Relaxed structures: R-3c Zr3O(0001) on R-3m Bi2Te3(0001)

4 cells of Zr3O(0001) on 7 of Bi2Te3(0001), with [2-1-10] along [41-50]; the film is strained by +3.0% and +3.0% in the plane and −1.9% along its normal. The learned potential PET-MAD placed the film on the substrate, for up to three pairs of terminations. DFT then relaxed up to 6 Å on each side of the interface, with the rest of the substrate held and the rest of the film rigid, and the same atoms of each slab alone.

The strained slab of R-3c Zr3O(0001) alone (20 O and 60 Zr atoms), relaxed in r2SCAN+rVV10:
80
Lattice="-2.1966 11.4138 0 -8.7864 -7.6092 0 0 0 24" pbc="T T F"
Zr -7.087 -4.493 6.526
Zr -9.244 -1.953 6.529
Zr -5.981 -1.281 6.531
Zr -2.693 -0.689 6.526
Zr -8.185 1.213 6.526
Zr -4.851 1.852 6.529
Zr -1.588 2.523 6.53
Zr -10.343 3.754 6.529
Zr -7.079 4.425 6.531
Zr -3.792 5.018 6.526
Zr -5.949 7.559 6.529
Zr -2.686 8.229 6.531
O -8.9 -3.844 7.739
O -4.507 -0.039 7.739
O -9.999 1.863 7.739
O -5.606 5.668 7.739
Zr -8.609 -5.733 8.953
Zr -7.412 -2.648 8.955
Zr -4.215 -1.928 8.953
Zr -9.707 -0.026 8.953
Zr -6.287 0.651 8.957
Zr -3.018 1.157 8.955
Zr -8.51 3.059 8.955
Zr -5.314 3.779 8.953
Zr -1.894 4.456 8.957
Zr -7.386 6.358 8.957
Zr -4.117 6.863 8.956
Zr -2.993 10.162 8.957
O -5.606 -3.211 10.24
O -1.213 0.593 10.24
O -6.705 2.496 10.24
O -2.311 6.3 10.24
Zr -7.017 -4.498 11.52
Zr -9.278 -1.888 11.521
Zr -6.017 -1.348 11.521
Zr -2.624 -0.693 11.52
Zr -8.115 1.209 11.52
Zr -4.885 1.916 11.521
Zr -1.623 2.457 11.521
Zr -10.377 3.819 11.521
Zr -7.115 4.359 11.521
Zr -3.722 5.014 11.52
Zr -5.983 7.623 11.521
Zr -2.722 8.164 11.521
O -7.805 -0.673 12.791
O -3.412 3.132 12.791
O -8.903 5.034 12.791
O -4.51 8.839 12.791
Zr -8.481 -5.699 14.057
Zr -7.507 -2.556 14.054
Zr -4.088 -1.895 14.057
Zr -9.58 0.008 14.057
Zr -6.32 0.519 14.054
Zr -3.114 1.248 14.054
Zr -8.605 3.15 14.054
Zr -5.186 3.812 14.057
Zr -1.927 4.323 14.054
Zr -7.418 6.225 14.054
Zr -4.212 6.955 14.054
Zr -3.025 10.03 14.054
O -8.903 -3.842 15.277
O -4.509 -0.038 15.277
O -10.001 1.864 15.277
O -5.608 5.669 15.277
Zr -7.022 -4.392 16.519
Zr -9.377 -1.949 16.523
Zr -5.915 -1.399 16.515
Zr -2.628 -0.587 16.519
Zr -8.12 1.315 16.519
Zr -4.984 1.856 16.523
Zr -1.522 2.406 16.515
Zr -10.475 3.758 16.523
Zr -7.013 4.308 16.515
Zr -3.727 5.12 16.519
Zr -6.082 7.563 16.523
Zr -2.62 8.113 16.515
O -5.607 -3.212 17.498
O -1.214 0.593 17.498
O -6.706 2.495 17.498
O -2.313 6.3 17.498

The interface (42 Bi, 20 O, 63 Te and 60 Zr atoms), relaxed in r2SCAN+rVV10:
185
Lattice="-2.1966 11.4138 0 -8.7864 -7.6092 0 0 0 56" pbc="T T F"
Te -8.779 -7.604 7.253
Te -6.583 -3.8 7.253
Te -8.779 0.005 7.253
Te -4.386 0.005 7.253
Te -6.583 3.81 7.253
Te -2.189 3.81 7.253
Te -4.386 7.614 7.253
Bi -8.78 -2.531 8.96
Bi -4.386 -2.531 8.96
Bi -6.583 1.273 8.96
Bi -2.19 1.273 8.96
Bi -8.78 5.078 8.96
Bi -4.386 5.078 8.96
Bi -2.19 8.882 8.96
Te -8.783 -5.069 11.024
Te -6.586 -1.264 11.024
Te -2.193 -1.264 11.024
Te -8.783 2.54 11.024
Te -4.39 2.54 11.024
Te -6.586 6.345 11.024
Te -2.193 6.345 11.024
Bi -6.59 -3.805 13.06
Bi -8.786 0 13.06
Bi -4.393 0 13.06
Bi 0 0 13.06
Bi -6.59 3.805 13.06
Bi -2.197 3.805 13.06
Bi -4.393 7.609 13.06
Te -8.786 -2.536 14.78
Te -4.393 -2.536 14.78
Te -6.59 1.268 14.78
Te -2.197 1.268 14.78
Te -8.786 5.073 14.78
Te -4.393 5.073 14.78
Te -2.197 8.877 14.78
Te -8.786 -5.073 17.792
Te -6.59 -1.268 17.792
Te -2.197 -1.268 17.792
Te -8.786 2.536 17.792
Te -4.393 2.536 17.792
Te -6.59 6.341 17.792
Te -2.197 6.341 17.792
Bi -6.59 -3.805 19.511
Bi -8.786 0 19.511
Bi -4.393 0 19.511
Bi 0 0 19.511
Bi -6.59 3.805 19.511
Bi -2.197 3.805 19.511
Bi -4.393 7.609 19.511
Te -8.786 -2.536 21.549
Te -4.393 -2.536 21.549
Te -6.59 1.268 21.549
Te -2.197 1.268 21.549
Te -8.786 5.073 21.549
Te -4.393 5.073 21.549
Te -2.197 8.877 21.549
Bi -8.786 -5.073 23.588
Bi -6.59 -1.268 23.588
Bi -2.197 -1.268 23.588
Bi -8.786 2.536 23.588
Bi -4.393 2.536 23.588
Bi -6.59 6.341 23.588
Bi -2.197 6.341 23.588
Te -6.59 -3.805 25.307
Te -8.786 0 25.307
Te -4.393 0 25.307
Te 0 0 25.307
Te -6.59 3.805 25.307
Te -2.197 3.805 25.307
Te -4.393 7.609 25.307
Te -8.786 -2.536 28.319
Te -4.393 -2.536 28.319
Te -6.59 1.268 28.319
Te -2.197 1.268 28.319
Te -8.786 5.073 28.319
Te -4.393 5.073 28.319
Te -2.197 8.877 28.319
Bi -8.786 -5.073 30.038
Bi -6.59 -1.268 30.038
Bi -2.197 -1.268 30.038
Bi -8.786 2.536 30.038
Bi -4.393 2.536 30.038
Bi -6.59 6.341 30.038
Bi -2.197 6.341 30.038
Te -2.207 3.788 31.792
Te -4.486 7.701 31.968
Te -4.399 0.08 32.11
Te -6.601 3.847 32.075
Te -8.873 0.08 32.224
Te -8.778 -7.56 32.27
Te -6.579 -3.849 32.295
Bi -8.807 4.912 33.893
Bi -8.97 -2.903 34.1
Bi -3.768 5.014 34.117
Bi -2.476 7.846 34.194
Bi -6.588 1.026 34.286
Bi -1.973 2.346 34.455
Bi -5.127 -1.726 34.551
Te -5.211 6.761 36.238
Te -8.715 2.192 36.308
Te -7.009 -3.422 36.398
Te -3.241 -0.244 36.378
Te -8.733 -6.644 36.52
Te -5.249 2.897 36.505
Te -9.808 -1.116 36.616
O -6.448 -0.345 37.742
O -2.054 3.431 37.704
O -7.595 5.34 37.777
O -3.137 9.124 37.756
Zr -3.39 2.11 38.547
Zr -9.064 -4.679 38.614
Zr -6.859 1.473 38.613
Zr -5.796 4.793 38.623
Zr -2.527 5.203 38.631
Zr -7.813 -1.6 38.666
Zr -4.745 -0.943 38.702
Zr -1.339 -0.474 38.656
Zr -10.164 0.978 38.655
Zr -8.939 4.107 38.663
Zr -4.482 7.928 38.703
Zr -5.682 -4.293 38.751
O -7.558 -3.525 39.905
O -3.154 0.262 39.888
O -8.649 2.178 39.891
O -4.265 5.959 39.883
Zr -9.345 -2.849 41.149
Zr -4.935 0.964 41.143
Zr -1.688 1.471 41.145
Zr -3.968 4.076 41.148
Zr -7.281 -5.408 41.163
Zr -6.103 -2.343 41.189
Zr -2.869 -1.593 41.171
Zr -8.345 0.308 41.163
Zr -10.429 2.843 41.166
Zr -7.185 3.37 41.156
Zr -6.011 6.636 41.176
Zr -2.771 7.154 41.161
O -8.661 -6.707 42.432
O -4.264 -2.906 42.439
O -9.752 -0.998 42.434
O -5.367 2.805 42.429
Zr -9.068 -4.842 43.699
Zr -5.675 -4.187 43.698
Zr -7.937 -1.578 43.699
Zr -4.675 -1.037 43.699
Zr -1.282 -0.382 43.698
Zr -10.167 0.865 43.699
Zr -6.774 1.52 43.698
Zr -3.544 2.227 43.699
Zr -9.035 4.129 43.699
Zr -5.773 4.67 43.699
Zr -2.381 5.324 43.698
Zr -4.642 7.934 43.699
O -6.469 -0.363 44.982
O -2.076 3.442 44.982
O -7.568 5.344 44.982
O -3.174 9.149 44.982
Zr -9.37 -2.976 46.242
Zr -6.169 -2.249 46.246
Zr -4.977 0.829 46.242
Zr -1.776 1.556 46.246
Zr -10.469 2.731 46.242
Zr -7.267 3.458 46.246
Zr -6.075 6.536 46.242
Zr -2.874 7.263 46.246
Zr -7.141 -5.386 46.255
Zr -2.748 -1.581 46.255
Zr -8.239 0.321 46.255
Zr -3.846 4.125 46.255
O -7.564 -3.53 47.468
O -3.171 0.274 47.468
O -8.662 2.177 47.468
O -4.269 5.981 47.468
Zr -9.014 -4.775 48.717
Zr -5.737 -4.159 48.716
Zr -7.921 -1.658 48.718
Zr -4.62 -0.971 48.717
Zr -1.344 -0.354 48.716
Zr -10.112 0.932 48.717
Zr -6.836 1.548 48.716
Zr -3.528 2.146 48.718
Zr -9.019 4.048 48.718
Zr -5.719 4.736 48.717
Zr -2.442 5.353 48.716
Zr -4.626 7.853 48.718

The strained slab of R-3c Zr3O(0001) alone (20 O and 60 Zr atoms), relaxed in r2SCAN+rVV10:
80
Lattice="-2.1966 11.4138 0 -8.7864 -7.6092 0 0 0 24" pbc="T T F"
O -6.54 -0.297 6.502
O -2.147 3.507 6.501
O -7.638 5.41 6.502
O -3.245 9.214 6.502
Zr -9.178 -4.652 7.466
Zr -5.84 -4.207 7.466
Zr -7.901 -1.538 7.467
Zr -4.785 -0.847 7.466
Zr -1.447 -0.403 7.467
Zr -10.276 1.055 7.467
Zr -6.938 1.5 7.467
Zr -3.507 2.266 7.467
Zr -8.999 4.168 7.467
Zr -5.883 4.86 7.467
Zr -2.545 5.304 7.466
Zr -4.605 7.973 7.467
O -7.637 -3.464 8.701
O -3.244 0.34 8.701
O -8.735 2.243 8.702
O -4.342 6.047 8.701
Zr -7.332 -5.345 9.933
Zr -9.423 -2.79 9.929
Zr -6.163 -2.256 9.932
Zr -2.938 -1.541 9.933
Zr -8.43 0.362 9.933
Zr -5.029 1.015 9.93
Zr -1.77 1.548 9.932
Zr -10.521 2.917 9.93
Zr -7.261 3.45 9.932
Zr -4.037 4.166 9.933
Zr -6.128 6.722 9.929
Zr -2.868 7.255 9.932
O -8.737 -6.637 11.209
O -4.344 -2.833 11.209
O -9.836 -0.93 11.209
O -5.442 2.874 11.209
Zr -9.147 -4.771 12.478
Zr -5.754 -4.117 12.478
Zr -8.015 -1.507 12.478
Zr -4.753 -0.967 12.478
Zr -1.361 -0.312 12.478
Zr -10.245 0.936 12.478
Zr -6.852 1.59 12.478
Zr -3.622 2.297 12.478
Zr -9.113 4.2 12.478
Zr -5.852 4.74 12.478
Zr -2.459 5.395 12.478
Zr -4.72 8.004 12.478
O -6.548 -0.292 13.762
O -2.154 3.512 13.762
O -7.646 5.415 13.762
O -3.253 9.219 13.762
Zr -7.22 -5.316 15.034
Zr -9.449 -2.905 15.021
Zr -6.247 -2.178 15.026
Zr -2.826 -1.511 15.034
Zr -8.318 0.391 15.034
Zr -5.055 0.899 15.021
Zr -1.854 1.626 15.026
Zr -10.547 2.802 15.021
Zr -7.345 3.529 15.026
Zr -3.925 4.196 15.034
Zr -6.154 6.606 15.021
Zr -2.952 7.333 15.026
O -7.642 -3.46 16.247
O -3.249 0.345 16.247
O -8.741 2.247 16.247
O -4.348 6.052 16.247
Zr -9.092 -4.705 17.496
Zr -5.816 -4.089 17.495
Zr -7.999 -1.588 17.498
Zr -4.699 -0.9 17.496
Zr -1.422 -0.284 17.495
Zr -10.19 1.002 17.496
Zr -6.914 1.618 17.495
Zr -3.606 2.216 17.498
Zr -9.098 4.119 17.498
Zr -5.797 4.807 17.496
Zr -2.521 5.423 17.495
Zr -4.705 7.923 17.498
